Relaxed structures from a DFT study of these cases:
- Sr3Ti2O7 (I4/mmm)
- Ruddlesden-Popper Sr3Ti2O7; stress-free
- perovskite SrTiO3; stress-free
- rock-salt SrO; stress-free

They can include metastable forms, forms that only their symmetry keeps from distorting, and reference structures, such as a clean host or a free molecule. Many lattices were held, and may come from another functional. Learned potentials proposed many of the starting structures, and made any amorphous part.

A crystal, started in the Ruddlesden–Popper n = 2 structure (Sr3Ti2O7), relaxed in PBEsol with the lattice free:
{"group": "I4/mmm", "cell": {"a": 3.886, "c": 20.222}, "sites": [["O", "2b", 0, 0, 0.5], ["O", "4e", 0, 0, 0.3059], ["O", "8g", 0, 0.5, 0.0962], ["Sr", "2a", 0, 0, 0], ["Sr", "4e", 0, 0, 0.1842], ["Ti", "4e", 0, 0, 0.4022]]}

A crystal, started in the Ruddlesden–Popper n = 2 structure (Sr3Ti2O7), relaxed in r2SCAN+rVV10 with the lattice free:
{"group": "I4/mmm", "cell": {"a": 3.891, "c": 20.293}, "sites": [["O", "2b", 0, 0, 0.5], ["O", "4e", 0, 0, 0.3063], ["O", "8g", 0, 0.5, 0.0961], ["Sr", "2a", 0, 0, 0], ["Sr", "4e", 0, 0, 0.1844], ["Ti", "4e", 0, 0, 0.4025]]}

A crystal, started in the Ruddlesden–Popper n = 2 structure (Sr3Ti2O7), relaxed in LDA with the lattice free:
{"group": "I4/mmm", "cell": {"a": 3.85, "c": 20.031}, "sites": [["O", "2b", 0, 0, 0.5], ["O", "4e", 0, 0, 0.3057], ["O", "8g", 0, 0.5, 0.0962], ["Sr", "2a", 0, 0, 0], ["Sr", "4e", 0, 0, 0.1843], ["Ti", "4e", 0, 0, 0.4022]]}
